Relaxed structures: F-43m CdS(110) on Pbam Ca2SnO4(010)

4 cells of CdS(110) on 5 of Ca2SnO4(010), with [001] along [100]; the film is strained by −1.5% and −1.9% in the plane and +2.0% along its normal. The learned potential PET-MAD placed the film on the substrate, for up to three pairs of terminations. DFT then relaxed up to 6 Å on each side of the interface, with the rest of the substrate held and the rest of the film rigid, and the same atoms of each slab alone.

The interface (40 Ca, 44 Cd, 80 O, 44 S and 20 Sn atoms), relaxed in r2SCAN+rVV10:
228
Lattice="0 5.7479 0 -16.3396 0 0 0 0 56" pbc="T T F"
O -13.072 1.084 7.404
O -9.804 1.084 7.404
O -6.536 1.084 7.404
O -3.268 1.084 7.404
O 0 1.084 7.404
Sn -14.707 5.712 8.016
Sn -11.439 5.712 8.016
Sn -8.171 5.712 8.016
Sn -4.903 5.712 8.016
Sn -1.635 5.712 8.016
O -13.072 4.421 8.383
O -9.804 4.421 8.383
O -6.536 4.421 8.383
O -3.268 4.421 8.383
O 0 4.421 8.383
Ca -13.072 2.467 9.586
Ca -9.804 2.467 9.586
Ca -6.536 2.467 9.586
Ca -3.268 2.467 9.586
Ca 0 2.467 9.586
O -14.707 0.795 9.84
O -11.439 0.795 9.84
O -8.171 0.795 9.84
O -4.904 0.795 9.84
O -1.635 0.795 9.84
O -14.708 3.655 10.852
O -11.44 3.655 10.852
O -8.172 3.655 10.852
O -4.904 3.655 10.852
O -1.636 3.655 10.852
Ca -13.073 5.342 11.037
Ca -9.805 5.342 11.037
Ca -6.537 5.342 11.037
Ca -3.269 5.342 11.037
Ca -0.001 5.342 11.037
O -13.072 1.569 12.284
O -9.804 1.569 12.284
O -6.536 1.569 12.284
O -3.268 1.569 12.284
O 0 1.569 12.284
Sn -14.706 2.874 12.726
Sn -11.438 2.874 12.726
Sn -8.17 2.874 12.726
Sn -4.902 2.874 12.726
Sn -1.634 2.874 12.726
O -13.072 4.179 13.201
O -9.804 4.179 13.201
O -6.536 4.179 13.201
O -3.268 4.179 13.201
O 0 4.179 13.201
Ca -13.072 0.403 14.484
Ca -9.804 0.403 14.484
Ca -6.536 0.403 14.484
Ca -3.268 0.403 14.484
Ca 0 0.403 14.484
O -14.706 2.088 14.596
O -11.438 2.088 14.596
O -8.17 2.088 14.596
O -4.902 2.088 14.596
O -1.634 2.088 14.596
O -14.706 4.962 15.695
O -11.438 4.962 15.695
O -8.17 4.962 15.695
O -4.902 4.962 15.695
O -1.634 4.962 15.695
Ca -13.072 3.277 15.807
Ca -9.804 3.277 15.807
Ca -6.536 3.277 15.807
Ca -3.268 3.277 15.807
Ca 0 3.277 15.807
O -13.072 1.305 17.091
O -9.804 1.305 17.091
O -6.536 1.305 17.091
O -3.268 1.305 17.091
O 0 1.305 17.091
Sn -14.706 0 17.566
Sn -11.438 0 17.566
Sn -8.17 0 17.566
Sn -4.902 0 17.566
Sn -1.634 0 17.566
O -13.072 4.443 18.041
O -9.804 4.443 18.041
O -6.536 4.443 18.041
O -3.268 4.443 18.041
O 0 4.443 18.041
Ca -13.072 2.471 19.325
Ca -9.804 2.471 19.325
Ca -6.536 2.471 19.325
Ca -3.268 2.471 19.325
Ca 0 2.471 19.325
O -14.706 0.786 19.436
O -11.438 0.786 19.436
O -8.17 0.786 19.436
O -4.902 0.786 19.436
O -1.634 0.786 19.436
O -14.726 3.654 20.481
O -11.417 3.654 20.481
O -8.155 3.669 20.542
O -1.649 3.67 20.542
O -4.902 3.677 20.569
Ca -13.072 5.325 20.576
Ca -9.805 5.346 20.635
Ca 0.001 5.346 20.635
Ca -6.538 5.365 20.684
Ca -3.266 5.365 20.684
O -13.072 1.559 21.821
O -9.79 1.578 21.899
O -0.013 1.577 21.899
O -6.532 1.601 21.985
O -3.273 1.602 21.985
Sn -14.694 2.858 22.339
Sn -11.45 2.858 22.339
Sn -8.189 2.893 22.409
Sn -4.902 2.912 22.441
Sn -1.615 2.893 22.409
O -13.072 4.16 22.733
O -16.305 4.193 22.855
O -9.839 4.192 22.855
O -6.559 4.227 22.928
O -3.246 4.226 22.928
Ca -13.072 0.295 23.994
Ca -16.258 0.412 24.154
Ca -9.885 0.411 24.154
O -14.661 2.073 24.186
O -11.483 2.073 24.186
Ca -6.577 0.518 24.257
Ca -3.228 0.517 24.258
O -8.232 2.151 24.293
O -4.902 2.185 24.338
O -1.573 2.151 24.293
Ca -16.235 3.434 25.383
Ca -9.91 3.434 25.384
Ca -6.589 3.55 25.357
Ca -3.216 3.549 25.357
O -14.557 4.966 25.382
O -11.587 4.966 25.382
Ca -13.072 3.233 25.454
O -8.31 5.074 25.467
O -4.903 5.106 25.462
O -1.495 5.074 25.466
Cd -13.073 0.11 27.093
S -15.092 1.784 27.331
S -11.055 1.784 27.331
Cd -8.925 0.323 27.365
Cd -0.882 0.323 27.366
Cd -4.903 0.35 27.432
S -6.928 1.854 27.444
S -2.879 1.854 27.444
S -13.075 4.652 29.34
Cd -15.089 3.123 29.446
Cd -11.06 3.123 29.447
S -9.025 4.645 29.438
S -0.784 4.644 29.438
S -4.905 4.664 29.493
Cd -6.958 3.205 29.557
Cd -2.851 3.205 29.558
Cd -13.076 0.252 31.503
Cd -9.027 0.292 31.55
Cd -4.906 0.327 31.582
Cd -0.785 0.291 31.55
S -15.093 1.776 31.571
S -11.059 1.776 31.571
S -6.972 1.76 31.6
S -2.84 1.76 31.6
Cd -15.119 3.181 33.669
Cd -11.034 3.181 33.669
Cd -6.949 3.181 33.669
Cd -2.864 3.181 33.669
S -13.076 4.664 33.669
S -8.991 4.664 33.669
S -4.906 4.664 33.669
S -0.821 4.664 33.669
Cd -13.076 0.307 35.783
Cd -8.991 0.307 35.783
Cd -4.906 0.307 35.783
Cd -0.821 0.307 35.783
S -15.119 1.79 35.783
S -11.034 1.79 35.783
S -6.949 1.79 35.783
S -2.864 1.79 35.783
Cd -15.119 3.181 37.896
Cd -11.034 3.181 37.896
Cd -6.949 3.181 37.896
Cd -2.864 3.181 37.896
S -13.076 4.664 37.896
S -8.991 4.664 37.896
S -4.906 4.664 37.896
S -0.821 4.664 37.896
Cd -13.076 0.307 40.01
Cd -8.991 0.307 40.01
Cd -4.906 0.307 40.01
Cd -0.821 0.307 40.01
S -15.119 1.79 40.01
S -11.034 1.79 40.01
S -6.949 1.79 40.01
S -2.864 1.79 40.01
Cd -15.119 3.181 42.123
Cd -11.034 3.181 42.123
Cd -6.949 3.181 42.123
Cd -2.864 3.181 42.123
S -13.076 4.664 42.123
S -8.991 4.664 42.123
S -4.906 4.664 42.123
S -0.821 4.664 42.123
Cd -13.072 0.357 44.175
Cd -8.987 0.357 44.175
Cd -4.902 0.357 44.175
Cd -0.818 0.357 44.175
S -15.114 1.838 44.27
S -11.03 1.838 44.27
S -6.945 1.838 44.27
S -2.86 1.838 44.27
S -13.071 4.677 46.269
S -8.986 4.677 46.269
S -4.901 4.677 46.269
S -0.817 4.677 46.269
Cd -15.114 3.203 46.453
Cd -11.03 3.203 46.453
Cd -6.945 3.203 46.453
Cd -2.86 3.203 46.453
Cd -13.07 0.748 47.944
Cd -8.985 0.748 47.944
Cd -4.9 0.748 47.944
Cd -0.815 0.748 47.944
S -15.112 1.926 48.608
S -11.027 1.926 48.608
S -6.942 1.926 48.608
S -2.857 1.926 48.608

The strained slab of F-43m CdS(110) alone (44 Cd and 44 S atoms), relaxed in r2SCAN+rVV10:
88
Lattice="0 5.7479 0 -16.3396 0 0 0 0 34.56" pbc="T T F"
S -15.115 1.946 6.568
S -11.03 1.946 6.568
S -6.945 1.946 6.568
S -2.859 1.946 6.568
Cd -13.073 0.768 7.232
Cd -8.988 0.768 7.232
Cd -4.903 0.768 7.232
Cd -0.818 0.768 7.232
Cd -15.117 3.223 8.723
Cd -11.032 3.223 8.723
Cd -6.947 3.223 8.723
Cd -2.862 3.223 8.723
S -13.074 4.697 8.908
S -8.989 4.697 8.908
S -4.904 4.697 8.908
S -0.82 4.697 8.908
S -15.117 1.858 10.907
S -11.032 1.858 10.907
S -6.947 1.858 10.907
S -2.862 1.858 10.907
Cd -13.075 0.378 11
Cd -8.99 0.378 11
Cd -4.905 0.378 11
Cd -0.82 0.378 10.999
Cd -15.121 3.202 13.053
Cd -11.036 3.202 13.053
Cd -6.951 3.202 13.053
Cd -2.866 3.202 13.053
S -13.079 4.685 13.053
S -8.994 4.685 13.053
S -4.909 4.685 13.053
S -0.824 4.685 13.053
Cd -13.079 0.328 15.167
Cd -8.994 0.328 15.167
Cd -4.909 0.328 15.167
Cd -0.824 0.328 15.167
S -15.121 1.811 15.166
S -11.036 1.811 15.166
S -6.951 1.811 15.166
S -2.866 1.811 15.166
Cd -15.121 3.202 17.28
Cd -11.036 3.202 17.28
Cd -6.951 3.202 17.28
Cd -2.866 3.202 17.28
S -13.079 4.685 17.28
S -8.994 4.685 17.28
S -4.909 4.685 17.28
S -0.824 4.685 17.28
Cd -13.079 0.328 19.393
Cd -8.994 0.328 19.393
Cd -4.909 0.328 19.393
Cd -0.824 0.328 19.393
S -15.121 1.811 19.393
S -11.036 1.811 19.393
S -6.951 1.811 19.393
S -2.866 1.811 19.393
Cd -15.121 3.202 21.507
Cd -11.036 3.202 21.507
Cd -6.951 3.202 21.507
Cd -2.866 3.202 21.507
S -13.079 4.685 21.507
S -8.994 4.685 21.507
S -4.909 4.685 21.507
S -0.824 4.685 21.507
Cd -13.075 0.378 23.559
Cd -8.99 0.378 23.559
Cd -4.905 0.378 23.559
Cd -0.82 0.378 23.559
S -15.117 1.859 23.654
S -11.032 1.859 23.654
S -6.947 1.859 23.654
S -2.862 1.859 23.654
S -13.074 4.698 25.652
S -8.989 4.698 25.652
S -4.904 4.698 25.652
S -0.819 4.698 25.652
Cd -15.117 3.224 25.837
Cd -11.032 3.224 25.837
Cd -6.947 3.224 25.837
Cd -2.862 3.224 25.837
Cd -13.073 0.769 27.328
Cd -8.988 0.769 27.328
Cd -4.903 0.769 27.328
Cd -0.818 0.769 27.328
S -15.114 1.947 27.992
S -11.029 1.947 27.992
S -6.944 1.947 27.992
S -2.86 1.947 27.992

The interface (40 Ca, 44 Cd, 80 O, 44 S and 20 Sn atoms), relaxed in r2SCAN+rVV10:
228
Lattice="0 5.7479 0 -16.3396 0 0 0 0 56" pbc="T T F"
O -14.708 3.879 7.472
O -11.44 3.879 7.472
O -8.172 3.879 7.472
O -4.905 3.879 7.472
O -1.637 3.879 7.472
Ca -13.074 5.237 7.709
Ca -9.806 5.237 7.709
Ca -6.538 5.237 7.709
Ca -3.27 5.237 7.709
Ca -0.002 5.237 7.709
O -13.072 1.515 8.778
O -9.804 1.515 8.778
O -6.536 1.515 8.778
O -3.268 1.515 8.778
O 0 1.515 8.778
Sn -14.706 2.851 9.208
Sn -11.438 2.851 9.208
Sn -8.17 2.851 9.208
Sn -4.902 2.851 9.208
Sn -1.634 2.851 9.208
O -13.072 4.139 9.788
O -9.804 4.139 9.788
O -6.537 4.139 9.788
O -3.268 4.139 9.788
O -0.001 4.139 9.788
Ca -13.071 0.41 11.03
Ca -9.803 0.41 11.03
Ca -6.535 0.41 11.03
Ca -3.267 0.41 11.03
Ca 0.001 0.41 11.03
O -14.706 2.075 11.09
O -11.438 2.075 11.09
O -8.17 2.075 11.09
O -4.902 2.075 11.09
O -1.634 2.075 11.09
O -14.707 4.96 12.207
O -11.439 4.96 12.207
O -8.171 4.96 12.207
O -4.903 4.96 12.207
O -1.635 4.96 12.207
Ca -13.072 3.277 12.303
Ca -9.804 3.277 12.303
Ca -6.536 3.277 12.303
Ca -3.268 3.277 12.303
Ca 0 3.277 12.303
O -13.072 1.305 13.586
O -9.804 1.305 13.586
O -6.536 1.305 13.586
O -3.268 1.305 13.586
O 0 1.305 13.586
Sn -14.706 0 14.062
Sn -11.438 0 14.062
Sn -8.17 0 14.062
Sn -4.902 0 14.062
Sn -1.634 0 14.062
O -13.072 4.443 14.537
O -9.804 4.443 14.537
O -6.536 4.443 14.537
O -3.268 4.443 14.537
O 0 4.443 14.537
Ca -13.072 2.471 15.82
Ca -9.804 2.471 15.82
Ca -6.536 2.471 15.82
Ca -3.268 2.471 15.82
Ca 0 2.471 15.82
O -14.706 0.786 15.932
O -11.438 0.786 15.932
O -8.17 0.786 15.932
O -4.902 0.786 15.932
O -1.634 0.786 15.932
O -14.706 3.66 17.031
O -11.438 3.66 17.031
O -8.17 3.66 17.031
O -4.902 3.66 17.031
O -1.634 3.66 17.031
Ca -13.072 5.345 17.143
Ca -9.804 5.345 17.143
Ca -6.536 5.345 17.143
Ca -3.268 5.345 17.143
Ca 0 5.345 17.143
O -13.072 1.569 18.427
O -9.804 1.569 18.427
O -6.536 1.569 18.427
O -3.268 1.569 18.427
O 0 1.569 18.427
Sn -14.706 2.874 18.902
Sn -11.438 2.874 18.902
Sn -8.17 2.874 18.902
Sn -4.902 2.874 18.902
Sn -1.634 2.874 18.902
O -13.072 4.179 19.377
O -9.804 4.179 19.377
O -6.536 4.179 19.377
O -3.268 4.179 19.377
O 0 4.179 19.377
Ca -13.078 0.411 20.668
Ca -9.807 0.403 20.661
Ca -6.531 0.403 20.661
Ca -3.261 0.411 20.669
Ca 0 0.42 20.682
O -14.706 2.1 20.766
O -11.442 2.089 20.763
O -8.169 2.083 20.762
O -4.897 2.089 20.764
O -1.634 2.101 20.766
O -8.169 4.955 21.835
Ca -13.081 3.295 21.949
Ca -9.809 3.278 21.93
Ca -6.53 3.278 21.931
O -14.707 4.985 21.889
O -11.444 4.965 21.853
O -4.894 4.965 21.855
O -1.633 4.986 21.891
Ca -3.258 3.295 21.951
Ca 0 3.305 21.959
O -9.805 1.245 23.231
O -6.533 1.246 23.231
O -13.067 1.3 23.243
O -3.271 1.302 23.245
O 0.001 1.33 23.214
Sn -11.444 5.706 23.743
Sn -8.169 5.675 23.729
Sn -4.894 5.708 23.745
Sn -14.713 0.041 23.763
Sn -1.626 0.043 23.765
O -9.798 4.358 24.115
O -6.541 4.359 24.117
O -13.066 4.417 24.16
O -3.273 4.42 24.164
O 0.001 4.474 24.194
Ca -9.82 2.347 25.321
Ca -6.517 2.349 25.321
Ca -13.098 2.455 25.375
Ca -3.24 2.461 25.382
Ca 0.002 2.618 25.468
O -11.504 0.899 25.56
O -8.168 0.869 25.551
O -4.833 0.901 25.562
O -14.784 0.987 25.562
O -1.556 0.988 25.566
Cd -16.328 5.65 27.002
S -1.925 3.95 27.286
S -14.385 3.952 27.287
Cd -12.315 5.435 27.259
Cd -3.985 5.445 27.25
S -10.265 3.949 27.44
S -6.027 3.946 27.435
Cd -8.146 5.337 27.371
S -16.32 1.069 29.286
S -12.303 1.099 29.36
S -8.146 1.092 29.404
S -3.995 1.098 29.358
Cd -14.334 2.612 29.415
Cd -1.965 2.613 29.417
Cd -10.227 2.521 29.496
Cd -6.068 2.525 29.495
Cd -16.317 5.487 31.449
S -14.295 3.976 31.516
S -10.209 3.982 31.535
S -6.086 3.983 31.535
S -2.001 3.978 31.517
Cd -8.148 5.429 31.501
Cd -12.257 5.456 31.478
Cd -4.039 5.457 31.477
S -16.318 1.078 33.605
S -12.233 1.078 33.605
S -8.148 1.078 33.605
S -4.063 1.078 33.605
Cd -14.275 2.562 33.605
Cd -10.19 2.562 33.605
Cd -6.105 2.562 33.605
Cd -2.021 2.562 33.605
S -14.275 3.952 35.718
S -10.19 3.952 35.718
S -6.105 3.952 35.718
S -2.02 3.952 35.718
Cd -16.318 5.436 35.718
Cd -12.233 5.436 35.718
Cd -8.148 5.436 35.718
Cd -4.063 5.436 35.718
S -16.318 1.078 37.831
S -12.233 1.078 37.831
S -8.148 1.078 37.831
S -4.063 1.078 37.831
Cd -14.275 2.562 37.832
Cd -10.19 2.562 37.832
Cd -6.105 2.562 37.832
Cd -2.021 2.562 37.832
S -14.275 3.952 39.945
S -10.19 3.952 39.945
S -6.105 3.952 39.945
S -2.02 3.952 39.945
Cd -16.318 5.436 39.945
Cd -12.233 5.436 39.945
Cd -8.148 5.436 39.945
Cd -4.063 5.436 39.945
S -16.318 1.078 42.058
S -12.233 1.078 42.058
S -8.148 1.078 42.058
S -4.063 1.078 42.058
Cd -14.275 2.562 42.058
Cd -10.19 2.562 42.058
Cd -6.105 2.562 42.058
Cd -2.021 2.562 42.058
Cd -16.314 5.385 44.111
Cd -12.229 5.385 44.111
Cd -8.144 5.385 44.111
Cd -4.059 5.385 44.111
S -14.271 3.905 44.205
S -10.186 3.905 44.205
S -6.101 3.905 44.205
S -2.016 3.905 44.205
S -16.313 1.065 46.204
S -12.228 1.065 46.204
S -8.143 1.065 46.204
S -4.058 1.065 46.204
Cd -14.271 2.54 46.389
Cd -10.186 2.54 46.389
Cd -6.101 2.54 46.389
Cd -2.016 2.54 46.389
Cd -16.312 4.994 47.879
Cd -12.227 4.994 47.879
Cd -8.142 4.994 47.879
Cd -4.057 4.994 47.879
S -14.268 3.817 48.543
S -10.183 3.817 48.543
S -6.098 3.817 48.543
S -2.014 3.817 48.543

The interface (40 Ca, 44 Cd, 80 O, 44 S and 20 Sn atoms), relaxed in r2SCAN+rVV10:
228
Lattice="0 5.7479 0 -16.3396 0 0 0 0 53.76" pbc="T T F"
O -14.706 0.706 6.516
O -11.438 0.706 6.516
O -8.17 0.706 6.516
O -4.902 0.706 6.516
O -1.634 0.706 6.516
Ca -13.071 2.175 6.518
Ca -9.803 2.175 6.518
Ca -6.535 2.175 6.518
Ca -3.267 2.175 6.518
Ca 0.001 2.175 6.518
O -14.706 3.589 7.495
O -11.438 3.589 7.495
O -8.17 3.589 7.495
O -4.902 3.589 7.495
O -1.634 3.589 7.495
Ca -13.071 5.294 7.644
Ca -9.803 5.294 7.644
Ca -6.535 5.294 7.644
Ca -3.267 5.294 7.644
Ca 0.001 5.294 7.644
O -13.072 1.556 8.964
O -9.804 1.556 8.964
O -6.537 1.556 8.964
O -3.269 1.556 8.964
O -0.001 1.556 8.964
Sn -14.706 2.86 9.4
Sn -11.438 2.86 9.4
Sn -8.17 2.86 9.4
Sn -4.902 2.86 9.4
Sn -1.634 2.86 9.4
O -13.072 4.165 9.874
O -9.804 4.165 9.874
O -6.536 4.165 9.874
O -3.268 4.165 9.874
O 0 4.165 9.874
Ca -13.072 0.403 11.157
Ca -9.804 0.403 11.157
Ca -6.536 0.403 11.157
Ca -3.268 0.403 11.157
Ca 0 0.403 11.157
O -14.706 2.088 11.268
O -11.438 2.088 11.268
O -8.17 2.088 11.268
O -4.902 2.088 11.268
O -1.634 2.088 11.268
O -14.706 4.962 12.368
O -11.438 4.962 12.368
O -8.17 4.962 12.368
O -4.902 4.962 12.368
O -1.634 4.962 12.368
Ca -13.072 3.277 12.479
Ca -9.804 3.277 12.479
Ca -6.536 3.277 12.479
Ca -3.268 3.277 12.479
Ca 0 3.277 12.479
O -13.072 1.305 13.763
O -9.804 1.305 13.763
O -6.536 1.305 13.763
O -3.268 1.305 13.763
O 0 1.305 13.763
Sn -14.706 0 14.238
Sn -11.438 0 14.238
Sn -8.17 0 14.238
Sn -4.902 0 14.238
Sn -1.634 0 14.238
O -13.072 4.443 14.713
O -9.804 4.443 14.713
O -6.536 4.443 14.713
O -3.268 4.443 14.713
O 0 4.443 14.713
Ca -13.072 2.471 15.997
Ca -9.804 2.471 15.997
Ca -6.536 2.471 15.997
Ca -3.268 2.471 15.997
Ca 0 2.471 15.997
O -14.706 0.786 16.109
O -11.438 0.786 16.109
O -8.17 0.786 16.109
O -4.902 0.786 16.109
O -1.634 0.786 16.109
O -14.706 3.66 17.208
O -11.438 3.66 17.208
O -8.17 3.66 17.208
O -4.902 3.66 17.208
O -1.634 3.66 17.208
Ca -13.072 5.345 17.32
Ca -9.804 5.345 17.32
Ca -6.536 5.345 17.32
Ca -3.268 5.345 17.32
Ca 0 5.345 17.32
O -13.072 1.569 18.603
O -9.804 1.569 18.603
O -6.536 1.569 18.603
O -3.268 1.569 18.603
O 0 1.569 18.603
Sn -14.706 2.874 19.078
Sn -11.438 2.874 19.078
Sn -8.17 2.874 19.078
Sn -4.902 2.874 19.078
Sn -1.634 2.874 19.078
O -13.089 4.168 19.524
O -9.787 4.168 19.524
O -6.528 4.185 19.559
O -3.268 4.185 19.577
O -0.008 4.185 19.559
Ca -13.091 0.393 20.755
Ca -9.784 0.393 20.754
Ca -16.336 0.407 20.862
Ca -6.54 0.407 20.862
Ca -3.268 0.422 20.883
O -14.723 2.089 20.937
O -11.438 2.061 20.905
O -8.153 2.089 20.937
O -4.901 2.104 20.968
O -1.635 2.104 20.968
O -11.438 4.867 21.817
Ca -13.075 3.256 22.102
Ca -9.801 3.256 22.102
O -14.686 4.935 22.068
O -8.19 4.935 22.068
Ca -16.323 3.29 22.201
Ca -6.553 3.29 22.201
Ca -3.268 3.308 22.211
O -4.922 4.977 22.152
O -1.614 4.977 22.152
O -12.993 1.204 23.125
O -9.883 1.204 23.125
O -16.233 1.283 23.375
O -6.643 1.283 23.374
O -3.268 1.314 23.416
Sn -11.438 5.739 23.6
Sn -14.596 0.078 23.895
Sn -8.28 0.078 23.895
Sn -4.952 0.131 23.965
Sn -1.585 0.131 23.965
O -12.899 4.487 24.342
O -9.977 4.487 24.342
O -16.2 4.575 24.472
O -6.677 4.575 24.472
O -3.269 4.607 24.469
Cd -11.438 3.147 25.666
Cd -15.726 3.002 25.938
Cd -7.152 3.003 25.939
S -13.701 1.471 25.965
S -9.178 1.471 25.965
Cd -3.269 3.023 25.955
S -5.182 1.385 26.146
S -1.357 1.385 26.147
Cd -13.503 0.035 28.035
Cd -9.379 0.035 28.035
S -11.441 4.285 27.96
S -15.53 4.279 28.129
S -7.351 4.28 28.129
S -3.271 4.256 28.175
Cd -5.304 5.712 28.244
Cd -1.238 5.712 28.244
Cd -11.443 2.944 30.139
S -13.439 1.382 30.187
S -9.446 1.383 30.187
Cd -3.273 2.848 30.245
Cd -15.463 2.872 30.214
Cd -7.422 2.872 30.214
S -5.345 1.435 30.262
S -1.2 1.435 30.262
Cd -13.485 0.004 32.318
Cd -9.4 0.004 32.318
Cd -5.315 0.004 32.318
Cd -1.23 0.004 32.318
S -15.528 4.269 32.318
S -11.443 4.269 32.318
S -7.358 4.269 32.318
S -3.273 4.269 32.318
S -13.485 1.395 34.431
S -9.4 1.395 34.431
S -5.315 1.395 34.431
S -1.23 1.395 34.431
Cd -15.528 2.878 34.431
Cd -11.443 2.878 34.431
Cd -7.358 2.878 34.431
Cd -3.273 2.878 34.431
Cd -13.485 0.004 36.545
Cd -9.4 0.004 36.545
Cd -5.315 0.004 36.545
Cd -1.23 0.004 36.545
S -15.528 4.269 36.545
S -11.443 4.269 36.545
S -7.358 4.269 36.545
S -3.273 4.269 36.545
S -13.485 1.395 38.658
S -9.4 1.395 38.658
S -5.315 1.395 38.658
S -1.23 1.395 38.658
Cd -15.528 2.878 38.658
Cd -11.443 2.878 38.658
Cd -7.358 2.878 38.658
Cd -3.273 2.878 38.658
Cd -13.485 0.004 40.772
Cd -9.4 0.004 40.772
Cd -5.315 0.004 40.772
Cd -1.23 0.004 40.772
S -15.528 4.269 40.771
S -11.443 4.269 40.771
S -7.358 4.269 40.771
S -3.273 4.269 40.771
Cd -15.524 2.828 42.824
Cd -11.439 2.828 42.824
Cd -7.354 2.828 42.824
Cd -3.269 2.828 42.824
S -13.481 1.347 42.918
S -9.396 1.347 42.918
S -5.311 1.347 42.918
S -1.226 1.347 42.918
S -15.523 4.256 44.917
S -11.438 4.256 44.917
S -7.353 4.256 44.917
S -3.268 4.256 44.917
Cd -13.481 5.73 45.102
Cd -9.396 5.73 45.102
Cd -5.311 5.73 45.102
Cd -1.226 5.73 45.102
Cd -15.522 2.437 46.592
Cd -11.437 2.437 46.592
Cd -7.352 2.437 46.592
Cd -3.267 2.437 46.592
S -13.478 1.259 47.256
S -9.393 1.259 47.256
S -5.308 1.259 47.256
S -1.224 1.259 47.256
